Relaxed surfaces of TiS2 (Fd-3m)

Miller indices refer to the conventional cell with roughly a = 9.8 Å. A slab's termination, or an adsorbate's site, needn't be the most stable one. Unless it was free, the lattice is the bulk crystal's, which may come from another functional.

A (100) slab with Ti beyond the crystal's formula (38 S and 20 Ti atoms), relaxed in r2SCAN:
58
Lattice="6.9386 0 0 0 13.8773 0 0 0 24.5651" pbc="T T F"
S 6.937 8.671 6.46
S 1.62 1.737 7.19
S 5.321 1.737 7.19
S 1.678 12.194 7.345
S 5.26 12.196 7.346
S 1.679 5.155 7.357
S 5.259 5.154 7.357
Ti 0.001 0.162 7.642
Ti 0.001 3.307 7.648
Ti 6.938 6.655 7.581
Ti 6.938 10.693 7.573
S 3.469 3.492 9.842
S 3.469 6.89 9.84
S 6.938 6.897 9.816
S 0 10.449 9.807
S 3.47 10.453 9.824
S 3.469 13.856 9.828
S 0 3.474 9.922
Ti 1.806 5.173 9.928
Ti 5.132 5.172 9.928
Ti 1.805 12.173 9.917
Ti 5.134 12.174 9.917
S 0 13.873 9.916
Ti 3.469 0 12.283
S 1.772 1.738 12.3
S 5.166 1.739 12.301
Ti 3.469 3.467 12.31
S 1.764 5.209 12.279
S 5.174 5.208 12.28
Ti 3.469 6.939 12.283
S 1.765 8.67 12.285
S 5.174 8.669 12.286
Ti 3.47 10.41 12.255
S 1.773 12.138 12.264
S 5.166 12.139 12.265
S 0 0.004 14.649
Ti 1.804 1.703 14.648
Ti 5.134 1.704 14.648
Ti 1.806 8.705 14.637
Ti 5.133 8.704 14.638
S 0 10.403 14.643
S 3.469 0.021 14.737
S 3.469 3.424 14.741
S 0.001 6.98 14.749
S 3.47 6.987 14.725
S 3.47 10.385 14.723
S 0 3.428 14.758
Ti 6.937 10.57 16.918
Ti 6.937 13.715 16.923
Ti 0.001 3.184 16.992
Ti 0.001 7.223 16.984
S 1.678 1.681 17.219
S 5.261 1.683 17.22
S 1.68 8.724 17.208
S 5.26 8.722 17.208
S 1.617 12.14 17.375
S 5.319 12.141 17.375
S 0.002 5.206 18.105

A (100) slab with S4 beyond the crystal's formula (36 S and 16 Ti atoms), relaxed in r2SCAN:
52
Lattice="9.8127 0 0 0 9.8127 0 0 0 26.9135" pbc="T T F"
S 4.195 6.712 7.274
S 2.749 5.325 7.362
S 6.867 8.114 8.72
S 5.348 9.559 8.902
S 9.806 4.843 9.546
S 2.314 2.536 9.609
Ti 4.675 7.247 9.554
Ti 2.293 4.85 9.663
S 9.736 0.131 9.796
S 7.398 2.542 9.798
S 4.889 4.904 9.775
S 2.339 7.442 9.763
Ti 7.451 0.272 10.061
Ti 0.075 2.61 10.066
S 4.855 7.448 12.008
Ti 4.872 5.085 12.088
Ti 2.444 7.377 12.093
S 2.418 0.059 12.242
S 4.942 2.592 12.25
S 2.487 5.028 12.172
S 7.369 0.129 12.278
S 9.78 2.509 12.337
Ti 7.338 2.756 12.307
S 7.334 5.049 12.261
S 0.006 7.443 12.264
Ti 0.045 9.761 12.295
S 4.896 0.129 14.635
S 2.486 2.509 14.577
Ti 4.928 2.756 14.606
S 2.447 7.443 14.649
Ti 2.408 9.761 14.618
S 0.035 0.059 14.671
S 7.324 2.592 14.664
S 4.932 5.049 14.652
S 9.779 5.028 14.741
Ti 7.394 5.085 14.825
Ti 0.01 7.377 14.821
S 7.411 7.448 14.905
Ti 2.378 2.61 16.847
Ti 4.814 0.272 16.853
S 2.53 0.131 17.118
S 4.867 2.542 17.116
S 7.377 4.904 17.139
S 0.114 7.442 17.15
S 0.139 2.536 17.304
Ti 0.16 4.85 17.25
S 2.46 4.843 17.367
Ti 7.591 7.247 17.359
S 6.918 9.559 18.011
S 5.399 8.114 18.194
S 9.517 5.325 19.551
S 8.071 6.712 19.639

A (100) slab with S2 beyond the crystal's formula (42 S and 20 Ti atoms), relaxed in r2SCAN:
62
Lattice="6.9386 0 0 0 13.8773 0 0 0 29.3666" pbc="T T F"
S 0 1.093 7.928
S 1.53 1.793 9.143
S 5.408 1.793 9.143
S 1.619 8.646 9.605
S 5.32 8.646 9.605
S 1.666 12.059 9.745
S 5.272 12.059 9.745
S 1.654 5.225 9.783
S 5.285 5.225 9.783
Ti 0 3.647 10.047
Ti 0 13.6 9.956
Ti 0 7.068 10.067
Ti 0 10.221 10.058
S 3.469 3.498 12.235
S 3.469 6.908 12.228
S 3.469 10.444 12.23
S 3.469 13.84 12.233
S 0 13.854 12.21
S 0 3.486 12.266
Ti 1.811 5.227 12.321
Ti 5.128 5.227 12.321
S 0 6.914 12.341
S 0 10.421 12.33
Ti 1.798 12.129 12.308
Ti 5.14 12.129 12.308
Ti 3.469 0 14.683
S 1.765 1.726 14.701
S 5.174 1.726 14.701
Ti 3.469 3.463 14.68
S 1.777 5.196 14.675
S 5.162 5.196 14.675
Ti 3.469 6.939 14.683
S 1.777 8.681 14.692
S 5.162 8.681 14.692
Ti 3.469 10.414 14.686
S 1.765 12.152 14.665
S 5.174 12.152 14.665
S 0 3.456 17.036
S 0 6.963 17.025
Ti 1.811 8.65 17.046
Ti 5.128 8.65 17.046
S 3.469 0.038 17.134
Ti 1.798 1.748 17.059
Ti 5.14 1.748 17.059
S 3.469 3.433 17.137
S 3.469 6.97 17.139
S 0 10.391 17.1
S 3.469 10.379 17.132
S 0 0.023 17.156
Ti 0 3.656 19.309
Ti 0 6.81 19.3
Ti 0 10.23 19.32
Ti 0 0.277 19.411
S 1.666 1.818 19.622
S 5.272 1.818 19.622
S 1.654 8.653 19.584
S 5.285 8.653 19.584
S 1.619 5.231 19.762
S 5.32 5.231 19.762
S 1.53 12.084 20.224
S 5.408 12.084 20.224
S 0 12.784 21.438

A (100) slab with Ti beyond the crystal's formula (46 S and 24 Ti atoms), relaxed in r2SCAN:
70
Lattice="6.9386 0 0 0 13.8773 0 0 0 29.4715" pbc="T T F"
S 5.204 1.624 7.169
S 5.204 12.266 7.156
S 1.735 1.623 7.386
S 1.735 12.265 7.379
Ti 3.61 0.005 7.596
Ti 6.798 0.005 7.596
S 1.735 6.934 8.851
Ti 1.735 1.756 9.781
S 0.031 3.533 9.824
S 3.439 3.533 9.824
S 0.032 10.338 9.811
S 3.438 10.338 9.812
Ti 1.734 12.122 9.773
S 0.02 13.876 9.884
S 3.45 13.876 9.884
Ti 1.735 5.004 10.08
Ti 1.735 8.871 10.072
S 1.735 1.759 12.224
S 1.734 12.113 12.211
S 5.204 1.767 12.284
S 1.735 5.184 12.319
S 5.204 5.157 12.315
S 1.734 8.692 12.311
S 5.204 8.724 12.311
S 5.204 12.112 12.279
Ti 3.499 3.416 12.368
Ti 6.909 3.416 12.368
Ti 3.512 10.459 12.362
Ti 6.896 10.459 12.361
S 3.5 0.002 14.741
S 6.908 0.002 14.741
Ti 5.204 1.735 14.736
S 3.5 3.468 14.73
S 6.908 3.468 14.73
Ti 5.204 5.182 14.701
Ti 5.204 8.673 14.736
S 3.498 10.41 14.717
S 6.909 10.41 14.717
S 3.498 6.937 14.755
S 6.91 6.937 14.754
Ti 5.204 12.164 14.77
Ti 3.499 0.053 17.103
Ti 6.909 0.053 17.103
Ti 3.512 6.888 17.11
Ti 6.896 6.888 17.11
S 1.735 1.71 17.248
S 5.204 1.703 17.187
S 5.204 5.235 17.193
S 5.204 8.622 17.16
S 1.735 8.654 17.161
S 1.735 12.162 17.153
S 5.204 12.19 17.156
S 1.735 5.234 17.26
Ti 1.735 8.476 19.4
Ti 1.735 12.343 19.392
S 0.02 3.471 19.588
S 3.45 3.471 19.588
S 0.031 13.814 19.647
S 3.439 13.814 19.647
Ti 1.735 1.714 19.69
Ti 1.735 5.225 19.699
S 0.032 7.008 19.66
S 3.438 7.008 19.66
S 1.734 10.412 20.621
Ti 3.61 3.464 21.875
Ti 6.798 3.464 21.875
S 1.734 1.847 22.085
S 1.735 5.082 22.092
S 5.204 1.845 22.303
S 5.204 5.08 22.315

A (100) slab (48 S and 24 Ti atoms), relaxed in r2SCAN:
72
Lattice="6.9386 0 0 0 13.8773 0 0 0 29.4715" pbc="T T F"
S 0 10.564 7.153
S 0 13.797 7.308
S 3.469 10.505 7.392
S 3.469 13.763 7.364
Ti 1.592 12.165 7.653
Ti 5.347 12.165 7.653
S 1.844 5.203 9.665
S 5.094 5.203 9.665
Ti 3.469 10.278 9.718
Ti 3.469 0.179 9.753
S 1.79 1.836 9.827
S 5.148 1.836 9.827
S 1.783 8.574 9.845
S 5.156 8.574 9.845
S 1.809 12.134 9.914
S 5.129 12.134 9.914
Ti 3.469 3.62 10.104
Ti 3.469 6.763 10.09
S 3.469 0.061 12.202
Ti 1.726 8.703 12.247
Ti 5.212 8.703 12.247
S 3.469 10.346 12.23
S 0 0.041 12.279
Ti 1.699 1.71 12.291
Ti 5.24 1.71 12.291
S 0 3.442 12.314
S 0 6.958 12.324
S 0 10.376 12.295
S 3.469 3.451 12.377
S 3.469 6.963 12.378
S 1.698 1.728 14.689
S 5.241 1.728 14.689
Ti 0 3.469 14.736
Ti 0 6.978 14.69
S 1.696 8.68 14.707
S 5.243 8.68 14.707
Ti 0 10.408 14.736
S 1.698 5.21 14.782
S 5.241 5.21 14.782
S 1.696 12.136 14.764
S 5.243 12.136 14.764
Ti 0 13.838 14.781
S 3.469 3.487 17.094
S 0 13.858 17.147
S 3.469 13.852 17.093
S 0 3.497 17.158
Ti 1.699 5.229 17.181
Ti 5.24 5.229 17.181
S 0 6.898 17.193
S 0 10.44 17.177
S 3.469 10.47 17.241
Ti 1.726 12.112 17.224
Ti 5.212 12.112 17.224
S 3.469 6.878 17.27
Ti 3.469 0.176 19.381
Ti 3.469 3.319 19.367
S 1.79 5.103 19.645
S 5.148 5.103 19.645
S 1.809 8.682 19.557
S 5.129 8.682 19.557
S 1.783 12.242 19.627
S 5.156 12.242 19.627
Ti 3.469 6.76 19.718
S 1.844 1.736 19.806
S 5.094 1.736 19.806
Ti 3.469 10.538 19.754
Ti 1.592 8.651 21.818
Ti 5.347 8.651 21.818
S 3.469 7.053 22.107
S 3.469 10.311 22.08
S 0 7.019 22.163
S 0 10.252 22.318

A (100) slab with S2 beyond the crystal's formula (34 S and 16 Ti atoms), relaxed in r2SCAN:
50
Lattice="9.8127 0 0 0 9.8127 0 0 0 26.9135" pbc="T T F"
S 4.193 6.685 7.262
S 2.751 5.285 7.357
S 6.156 8.757 8.824
S 9.804 4.824 9.547
Ti 4.638 7.173 9.536
S 2.314 2.51 9.608
Ti 2.292 4.82 9.651
S 9.77 0.108 9.78
S 7.398 2.532 9.783
S 4.883 4.862 9.774
S 2.332 7.412 9.763
Ti 7.532 0.292 10.022
Ti 0.086 2.603 10.055
S 4.849 7.41 12.01
Ti 4.867 5.058 12.106
Ti 2.451 7.34 12.104
S 2.414 0.033 12.239
S 4.944 2.558 12.247
S 2.483 4.995 12.172
S 7.377 0.107 12.252
S 9.787 2.489 12.33
Ti 7.35 2.712 12.32
S 7.335 5.011 12.263
S 0.007 7.419 12.263
Ti 0.029 9.739 12.321
S 2.479 2.489 14.583
Ti 4.916 2.712 14.594
Ti 2.424 9.739 14.592
S 0.039 0.033 14.675
S 4.889 0.107 14.661
S 7.322 2.558 14.667
S 4.931 5.011 14.651
S 9.783 4.995 14.741
S 2.446 7.419 14.65
Ti 7.399 5.058 14.808
Ti 0.002 7.34 14.809
S 7.417 7.41 14.903
Ti 4.734 0.292 16.891
Ti 2.367 2.603 16.859
S 2.496 0.108 17.134
S 4.868 2.532 17.13
S 7.383 4.862 17.14
S 0.121 7.412 17.151
S 0.139 2.51 17.306
Ti 0.161 4.82 17.262
S 2.461 4.824 17.366
Ti 7.628 7.173 17.378
S 6.109 8.757 18.089
S 9.515 5.285 19.557
S 8.072 6.685 19.651

A (100) slab with S6 beyond the crystal's formula (38 S and 16 Ti atoms), relaxed in r2SCAN:
54
Lattice="9.8127 0 0 0 9.8127 0 0 0 26.9135" pbc="T T F"
S 4.289 6.694 7.338
S 2.821 5.325 7.367
S 6.677 9.123 7.891
S 7.243 7.537 9.117
S 5.075 9.717 9.084
S 0.023 4.807 9.529
S 2.34 2.506 9.61
Ti 4.759 7.204 9.614
Ti 2.319 4.82 9.668
S 9.78 0.114 9.771
S 7.432 2.495 9.78
S 4.89 4.843 9.804
S 2.389 7.392 9.782
Ti 7.496 0.222 10.004
Ti 0.101 2.575 10.067
Ti 4.877 5.011 12.118
Ti 2.453 7.324 12.098
S 4.868 7.374 12.065
S 2.416 0.004 12.244
S 2.488 4.973 12.176
S 7.372 0.05 12.255
S 4.943 2.51 12.25
S 9.787 2.455 12.337
Ti 7.343 2.649 12.308
S 7.338 4.957 12.251
S 0.013 7.39 12.251
Ti 0.021 9.705 12.304
S 2.479 2.455 14.576
Ti 4.923 2.649 14.606
Ti 2.432 9.705 14.609
S 0.037 0.004 14.669
S 4.894 0.05 14.658
S 7.323 2.51 14.663
S 4.928 4.957 14.662
S 9.778 4.973 14.737
S 2.44 7.39 14.663
Ti 7.389 5.011 14.796
Ti 0 7.324 14.815
S 7.398 7.374 14.848
Ti 2.352 2.575 16.846
Ti 4.77 0.222 16.909
S 2.486 0.114 17.142
S 4.834 2.495 17.133
S 7.376 4.843 17.109
S 0.064 7.392 17.132
Ti 0.134 4.82 17.245
S 0.113 2.506 17.303
Ti 7.507 7.204 17.299
S 2.43 4.807 17.384
S 5.023 7.537 17.797
S 7.191 9.717 17.829
S 5.589 9.123 19.023
S 9.445 5.325 19.546
S 7.977 6.694 19.576

A (100) slab with Ti2 beyond the crystal's formula (44 S and 24 Ti atoms), relaxed in r2SCAN:
68
Lattice="6.9386 0 0 0 13.8773 0 0 0 29.4715" pbc="T T F"
S 6.938 12.135 6.395
S 3.468 10.425 7.361
S 3.469 13.85 7.355
Ti 1.932 12.138 7.631
Ti 5.005 12.138 7.631
S 3.47 5.205 8.852
S 1.765 1.791 9.823
S 5.174 1.79 9.823
S 1.763 8.616 9.831
S 5.175 8.616 9.83
S 1.727 12.142 9.864
S 5.21 12.142 9.864
Ti 3.469 0.049 9.957
Ti 3.469 10.357 9.959
Ti 3.47 3.269 10.082
Ti 3.469 7.137 10.086
S 0 0.032 12.282
S 3.469 0.011 12.27
S 0 3.428 12.299
S 3.469 3.45 12.317
S 0 6.977 12.302
S 3.469 6.957 12.321
S 0 10.378 12.285
S 3.469 10.398 12.275
Ti 1.67 1.708 12.374
Ti 5.269 1.708 12.374
Ti 1.677 8.702 12.375
Ti 5.261 8.702 12.375
S 1.704 1.733 14.726
S 5.235 1.733 14.726
Ti 0 3.469 14.736
S 1.704 5.206 14.746
S 5.235 5.206 14.746
Ti 0 6.952 14.717
S 1.705 8.675 14.732
S 5.234 8.675 14.732
Ti 0 10.408 14.736
S 1.705 12.141 14.74
S 5.234 12.141 14.74
Ti 0 13.864 14.754
Ti 1.67 5.231 17.097
Ti 5.269 5.231 17.097
Ti 1.677 12.114 17.096
Ti 5.262 12.114 17.096
S 0 3.51 17.172
S 3.469 3.489 17.155
S 0 6.907 17.189
S 3.47 6.927 17.202
S 0 10.438 17.186
S 3.47 10.418 17.196
S 0 13.839 17.17
S 3.469 13.859 17.15
Ti 3.469 3.669 19.39
Ti 3.469 13.679 19.386
Ti 3.47 6.89 19.515
Ti 3.47 10.459 19.513
S 1.765 5.148 19.649
S 5.173 5.148 19.649
S 1.728 8.674 19.607
S 5.212 8.674 19.607
S 1.763 12.2 19.641
S 5.176 12.2 19.641
S 3.469 1.734 20.62
Ti 1.934 8.678 21.841
Ti 5.007 8.678 21.841
S 3.47 6.966 22.117
S 3.47 10.391 22.111
S 0.001 8.681 23.076

A (100) slab with S6 beyond the crystal's formula (46 S and 20 Ti atoms), relaxed in r2SCAN:
66
Lattice="6.9386 0 0 0 13.8773 0 0 0 29.3666" pbc="T T F"
S 0 4.385 7.337
S 0 6.39 7.392
S 0 0.991 7.88
S 1.529 1.704 9.097
S 5.41 1.704 9.097
S 1.632 8.728 9.582
S 5.307 8.728 9.582
Ti 0 3.709 9.653
Ti 0 7.089 9.687
S 1.786 5.254 9.805
S 5.153 5.254 9.805
S 1.675 12.081 9.768
S 5.264 12.081 9.768
Ti 0 10.24 10.044
Ti 0 13.618 9.977
S 0 3.516 12.066
Ti 1.704 5.232 12.135
Ti 5.235 5.232 12.135
S 3.469 3.454 12.244
S 0 6.879 12.209
S 3.469 6.903 12.247
S 3.469 10.45 12.218
S 0 13.856 12.23
S 0 10.419 12.343
Ti 1.801 12.103 12.321
Ti 5.138 12.103 12.321
S 3.469 13.838 12.252
Ti 3.469 3.575 14.56
Ti 3.469 0 14.683
S 1.762 1.722 14.705
S 5.176 1.722 14.705
S 1.784 5.2 14.654
S 5.155 5.2 14.654
Ti 3.469 6.939 14.683
S 1.784 8.677 14.712
S 5.155 8.677 14.712
S 1.762 12.155 14.662
S 5.176 12.155 14.662
Ti 3.469 10.303 14.807
Ti 1.801 1.774 17.046
Ti 5.138 1.774 17.046
S 0 3.458 17.023
S 0 0.021 17.137
S 3.469 0.039 17.115
S 3.469 3.427 17.149
S 3.469 6.974 17.119
S 3.469 10.423 17.123
S 0 6.998 17.157
Ti 1.704 8.645 17.232
Ti 5.235 8.645 17.232
S 0 10.362 17.301
Ti 0 3.637 19.323
Ti 0 0.259 19.39
S 1.675 1.796 19.598
S 5.264 1.796 19.598
S 1.786 8.623 19.562
S 5.153 8.623 19.562
Ti 0 6.789 19.68
Ti 0 10.168 19.714
S 1.632 5.149 19.784
S 5.307 5.149 19.784
S 1.529 12.173 20.27
S 5.41 12.173 20.27
S 0 12.886 21.486
S 0 7.487 21.974
S 0 9.492 22.029

A (100) slab (24 S and 12 Ti atoms), relaxed in r2SCAN+rVV10:
36
Lattice="6.8933 0 0 0 6.8933 0 0 0 26.9168" pbc="T T F"
S 0.102 0 7.175
S 3.345 0 7.175
S 0.104 3.447 7.363
S 3.343 3.447 7.363
Ti 1.723 1.583 7.603
Ti 1.723 5.31 7.603
Ti 3.51 3.447 9.741
Ti 6.83 3.447 9.741
S 5.17 1.73 9.802
S 5.17 5.163 9.802
S 1.723 1.745 9.885
S 1.723 5.148 9.885
S 3.468 3.447 12.201
S 6.872 3.447 12.201
S 3.473 0 12.259
S 6.867 0 12.259
Ti 5.17 1.743 12.26
Ti 5.17 5.151 12.26
Ti 0.019 0 14.657
Ti 3.427 0 14.657
S 1.723 1.702 14.716
S 5.17 1.697 14.658
S 1.723 5.191 14.716
S 5.17 5.196 14.658
S 0.022 3.447 17.032
S 3.425 3.447 17.032
S 0.007 0 17.115
S 3.44 0 17.115
Ti 1.723 1.66 17.176
Ti 1.723 5.233 17.176
Ti 3.587 3.447 19.314
Ti 6.753 3.447 19.314
S 1.723 1.827 19.554
S 1.723 5.066 19.554
S 5.17 1.825 19.741
S 5.17 5.068 19.741

A (310) slab (56 S and 28 Ti atoms), relaxed in r2SCAN+rVV10:
84
Lattice="9.7486 0 0 0 15.4139 0 0 0 25.5094" pbc="T T F"
S 3.556 3.155 6.874
S 2.177 9.63 6.998
S 7.62 9.282 7.185
Ti 0.038 9.792 7.706
S 9.685 3.894 8.143
S 4.885 11.675 8.087
S 0.151 11.934 8.188
Ti 2.271 3.949 8.32
Ti 2.497 11.55 8.324
S 7.25 14.099 8.675
S 7.422 6.178 8.819
S 2.352 6.207 8.916
S 2.582 13.903 8.907
Ti 9.677 6.045 9.234
Ti 5.009 13.913 9.177
Ti 7.378 8.4 9.306
S 4.941 0.762 9.632
S 0.011 8.459 9.636
S 4.928 8.461 9.586
S 9.694 0.73 9.682
Ti 7.193 0.609 9.927
Ti 5.041 10.723 10.299
S 7.371 10.772 10.387
Ti 9.647 2.928 10.456
S 7.309 2.997 10.47
S 2.458 3.071 10.459
S 2.544 10.809 10.464
S 4.933 5.377 11.238
S 0.071 13.111 11.223
Ti 2.465 13.177 11.216
S 0.045 5.307 11.337
Ti 2.565 5.337 11.268
S 4.916 13.03 11.274
Ti 4.978 7.693 11.886
S 7.338 7.721 11.91
S 2.517 7.676 11.98
Ti 0.042 15.399 11.992
S 2.477 15.409 12.018
S 7.373 15.39 12.119
Ti 7.33 9.938 12.61
S 4.95 10 12.63
S 0.037 2.29 12.729
S 0.037 10.041 12.78
S 4.95 2.331 12.88
Ti 7.33 2.394 12.9
S 7.373 12.355 13.39
S 2.517 4.655 13.53
Ti 0.042 12.346 13.517
S 2.477 12.336 13.491
Ti 4.978 4.638 13.623
S 7.338 4.61 13.599
S 0.045 7.025 14.172
Ti 2.565 6.994 14.242
S 4.916 14.715 14.236
S 4.933 6.955 14.272
S 0.071 14.634 14.286
Ti 2.465 14.568 14.293
S 2.544 1.522 15.045
S 7.309 9.334 15.04
S 7.371 1.559 15.122
S 2.458 9.261 15.051
Ti 9.647 9.403 15.053
Ti 5.041 1.608 15.211
Ti 7.193 11.722 15.582
S 9.694 11.601 15.827
S 0.011 3.872 15.874
S 4.928 3.87 15.924
S 4.941 11.57 15.878
Ti 7.378 3.931 16.203
Ti 9.677 6.286 16.276
Ti 5.009 13.832 16.333
S 2.352 6.124 16.594
S 2.582 13.842 16.602
S 7.422 6.153 16.691
S 7.25 13.646 16.834
Ti 2.497 0.781 17.186
Ti 2.271 8.382 17.19
S 0.151 0.397 17.321
S 4.885 0.656 17.422
S 9.685 8.437 17.367
Ti 0.038 2.54 17.804
S 7.62 3.049 18.324
S 2.177 2.701 18.512
S 3.556 9.176 18.635

A (110) slab (24 S and 12 Ti atoms), relaxed in r2SCAN+rVV10:
36
Lattice="6.8933 0 0 0 9.7486 0 0 0 25.04" pbc="T T F"
S 0.19 2.204 7.227
S 6.703 7.544 7.227
Ti 0 0 7.847
S 1.712 4.794 9.01
S 5.182 4.955 9.01
S 1.818 0.098 9.155
Ti 1.455 2.39 9.154
Ti 5.439 7.359 9.154
S 5.076 9.651 9.155
Ti 3.447 4.874 10.649
S 3.383 2.445 10.733
S 3.511 7.303 10.733
Ti 0 4.874 10.814
S 6.832 2.455 10.863
S 0.061 7.293 10.863
S 1.737 4.861 12.436
S 5.157 4.888 12.436
Ti 1.842 2.437 12.52
Ti 5.051 7.311 12.52
S 1.737 0.014 12.604
S 5.157 9.735 12.604
Ti 0 0 14.226
S 6.832 2.419 14.177
S 0.061 7.33 14.177
S 3.383 2.429 14.307
S 3.511 7.32 14.307
Ti 3.447 0 14.391
Ti 1.455 2.485 15.886
S 1.818 4.777 15.885
S 5.076 4.972 15.885
Ti 5.439 7.264 15.886
S 1.712 0.08 16.03
S 5.182 9.668 16.03
Ti 0 4.874 17.193
S 0.19 2.67 17.813
S 6.703 7.078 17.813

A (111) slab (32 S and 16 Ti atoms), relaxed in r2SCAN+rVV10:
48
Lattice="6.8933 0 0 0 11.9396 0 0 0 25.9567" pbc="T T F"
Ti 1.723 0.958 7.806
S 0.016 1.959 8.711
S 3.431 1.959 8.711
S 1.723 4.943 8.717
S 1.723 10.908 8.748
S 5.17 4.926 8.802
S 0.007 7.952 8.757
S 3.439 7.952 8.757
S 5.17 10.968 8.798
Ti 3.519 6.012 9.982
Ti 6.821 6.012 9.982
Ti 5.17 8.813 9.971
Ti 1.723 3.138 10.266
Ti 3.516 11.816 10.336
Ti 6.824 11.816 10.336
S 1.723 0.998 11.505
S 5.17 0.976 11.549
S 1.723 6.965 11.546
S 5.17 6.954 11.469
S 0.034 3.989 11.553
S 3.413 3.989 11.553
S 3.457 9.923 11.588
S 6.883 9.923 11.588
Ti 1.723 5.126 12.856
Ti 5.17 10.793 13.101
S 1.723 3.004 14.407
S 0.011 5.996 14.369
S 3.436 5.996 14.369
S 5.17 8.955 14.41
S 3.481 11.931 14.404
S 6.859 11.931 14.404
S 5.17 2.982 14.452
S 1.723 8.965 14.488
Ti 0.069 4.104 15.621
Ti 3.377 4.104 15.621
Ti 5.17 0.842 15.691
Ti 1.723 7.107 15.986
Ti 0.073 9.907 15.975
Ti 3.374 9.907 15.975
S 3.462 2.021 17.246
S 6.878 2.021 17.246
S 1.723 4.952 17.158
S 5.17 5.011 17.209
S 3.454 7.968 17.2
S 6.886 7.968 17.2
S 1.723 10.993 17.155
S 5.17 10.976 17.24
Ti 5.17 3.022 18.15

A (511) slab (48 S and 24 Ti atoms), relaxed in r2SCAN+rVV10 with the first 28 atoms held:
72
Lattice="6.8933 0 0 -3.4467 17.9094 0 0 0 25.9806" pbc="T T F"
S 0.022 2.649 11.126
S 3.425 2.649 11.126
S -1.723 11.633 11.102
S 1.723 11.625 11.132
Ti 1.723 4.312 11.58
Ti 0 13.266 11.58
Ti 3.447 13.266 11.58
S 0.022 5.974 12.034
S 3.425 5.974 12.034
S -1.723 14.908 12.028
S 1.723 14.899 12.058
Ti 1.723 7.628 12.518
S 5.17 0.349 13.008
S 1.723 0.357 12.978
S 0.022 9.282 13.002
S 3.425 9.282 13.002
Ti 0 1.99 13.456
Ti 3.447 1.99 13.456
Ti 1.723 10.945 13.456
S 1.723 3.631 13.904
S 5.17 3.623 13.934
S 0.022 12.607 13.91
S 3.425 12.607 13.91
Ti 1.723 14.261 14.394
S 1.723 6.99 14.854
S 5.17 6.982 14.884
S 0.022 15.915 14.878
S 3.425 15.915 14.878
S 1.723 16.378 7.213
S -1.723 16.33 7.384
S 5.17 1.59 8.104
S 5.17 6.554 8.092
S -0.084 10.526 8.145
S 3.531 10.526 8.145
Ti 0.135 17.816 8.075
Ti 3.312 17.816 8.075
S 1.723 1.537 8.291
Ti -1.723 9.054 8.29
Ti -1.723 12.14 8.923
S 1.723 5.159 9.181
S -0.046 13.812 9.16
S 3.493 13.812 9.16
Ti -1.723 15.482 9.628
Ti 0.034 6.71 9.859
Ti 3.412 6.71 9.859
S 1.723 8.304 10.114
S -0.031 17.174 10.256
S 3.477 17.174 10.256
S 5.17 8.387 10.5
Ti 1.723 1.04 10.63
Ti 0.052 8.624 15.325
Ti 3.395 8.624 15.325
Ti 1.723 17.69 15.462
S -0.029 1.382 15.833
S 3.476 1.382 15.833
S -1.723 10.253 15.823
S 1.723 10.259 15.817
Ti 5.17 3.158 16.17
S 1.723 13.67 16.759
S -0.095 4.557 16.991
S 3.542 4.557 16.991
Ti 5.17 6.195 17.01
S -1.723 13.618 17.025
Ti -0.124 15.287 17.057
Ti 3.571 15.287 17.057
S -0.016 7.858 17.691
S 3.463 7.858 17.691
S 1.723 16.823 17.699
S -1.723 16.73 17.903
Ti -1.723 9.424 17.957
S -0.709 10.854 19.492
S 4.156 10.854 19.492

A (311) slab (32 S and 16 Ti atoms), relaxed in r2SCAN+rVV10 with the first 16 atoms held:
48
Lattice="6.8933 0 0 -3.4467 11.4313 0 0 0 26.4666" pbc="T T F"
S 1.723 6.742 11.75
S -0.022 1.033 11.787
S 3.469 1.033 11.787
S -1.723 6.728 11.778
Ti 5.17 2.598 12.508
S -0.022 4.163 13.229
S 3.469 4.163 13.229
S 1.723 9.899 13.238
S -1.723 9.886 13.266
Ti 0 0 13.977
Ti 3.447 0 13.977
Ti -1.723 5.716 13.977
S 1.723 1.532 14.717
S 5.17 1.546 14.689
S -0.022 7.268 14.726
S 3.469 7.268 14.726
S 1.718 3.449 6.611
S -1.721 10.847 7.19
S 1.726 8.894 7.309
Ti 1.725 4.662 8.311
Ti 0.18 10.29 8.317
Ti 3.271 10.289 8.317
S 5.173 0.518 8.776
S 0.011 6.205 8.777
S 3.435 6.205 8.769
Ti 1.726 7.614 9.619
S 5.169 3.658 10.291
S 0.005 9.32 10.311
S 3.442 9.321 10.313
S 1.723 3.582 10.354
Ti -0.036 5.143 11.083
Ti 3.499 5.157 11.099
Ti 1.725 10.972 11.185
Ti -1.586 8.822 15.473
S 5.071 4.75 16.177
S 3.467 10.368 16.161
S 1.685 4.663 16.312
S -0.038 10.448 16.252
Ti 1.598 0.523 16.839
Ti 3.414 6.374 16.768
Ti 0.097 6.168 17.222
S -0.291 1.881 17.431
S 3.3 2.264 17.611
S -1.765 7.745 17.676
S 1.753 7.648 17.771
Ti 1.21 3.266 18.205
S 2.384 1.21 19.114
S 0.034 4.939 19.202

A (311) slab (32 S and 16 Ti atoms), relaxed in r2SCAN+rVV10 with the first 19 atoms held:
48
Lattice="6.8933 0 0 -3.4467 11.4313 0 0 0 25.7365" pbc="T T F"
S 1.723 4.69 11.048
S 5.17 4.703 11.019
S -0.022 10.399 11.01
S 3.469 10.399 11.01
Ti 1.723 0.52 11.759
Ti 0 6.235 11.759
Ti 3.447 6.235 11.759
S 0.022 2.072 12.508
S 3.425 2.072 12.508
S -1.723 7.781 12.47
S 1.723 7.768 12.498
Ti 1.723 3.637 13.229
S 0.022 5.203 13.949
S 3.425 5.203 13.949
S -1.723 10.938 13.959
S 1.723 10.925 13.987
Ti 0 1.039 14.698
Ti 3.447 1.039 14.698
Ti 1.723 6.755 14.698
S 5.17 0.192 7.221
Ti 5.17 2.619 7.839
S -0.087 4.112 7.925
S 3.533 4.112 7.925
S -1.723 10.065 8.052
Ti 5.17 5.559 8.948
Ti 0.037 0.043 8.999
Ti 3.41 0.043 8.999
S 1.723 1.579 9.494
S -0.057 7.215 9.453
S 3.504 7.215 9.453
S 5.17 1.602 9.901
Ti -1.723 8.721 10.251
S 1.723 2.592 15.414
S 5.17 2.63 15.394
S 0.017 8.396 15.353
S 3.429 8.396 15.353
Ti 1.723 9.94 16.228
S -0.005 0.047 16.934
S 3.451 0.047 16.934
S 1.723 5.842 16.91
S -1.723 5.767 17.095
Ti 5.17 1.58 17.431
Ti -0.134 7.407 17.413
Ti 3.581 7.407 17.413
S 1.723 8.762 18.325
S -1.723 8.687 18.495
S -0.704 2.788 19.113
S 4.151 2.788 19.113
